Relaxed crystal structures

Pr3Re2O9 (P-1), relaxed in HSE06:
{"group": "P-1", "cell": {"a": 5.626, "b": 6.827, "c": 11.062, "alpha": 77.09, "beta": 75.5, "gamma": 68.92}, "sites": [["Pr", "2i", 0.0045, 0.2236, 0.2705], ["Pr", "2i", 0.2235, 0.1622, 0.8822], ["Pr", "2i", 0.2834, 0.594, 0.3794], ["Re", "2i", 0.3584, 0.121, 0.5698], ["Re", "2i", 0.4882, 0.6109, 0.9095], ["O", "2i", 0.0677, 0.1135, 0.7105], ["O", "2i", 0.1129, 0.2522, 0.4622], ["O", "2i", 0.1441, 0.8092, 0.9371], ["O", "2i", 0.1815, 0.5096, 0.1893], ["O", "2i", 0.3045, 0.415, 0.5896], ["O", "2i", 0.3578, 0.4778, 0.8177], ["O", "2i", 0.3762, 0.8206, 0.5798], ["O", "2i", 0.3897, 0.1731, 0.072], ["O", "2i", 0.4131, 0.9392, 0.315]]}
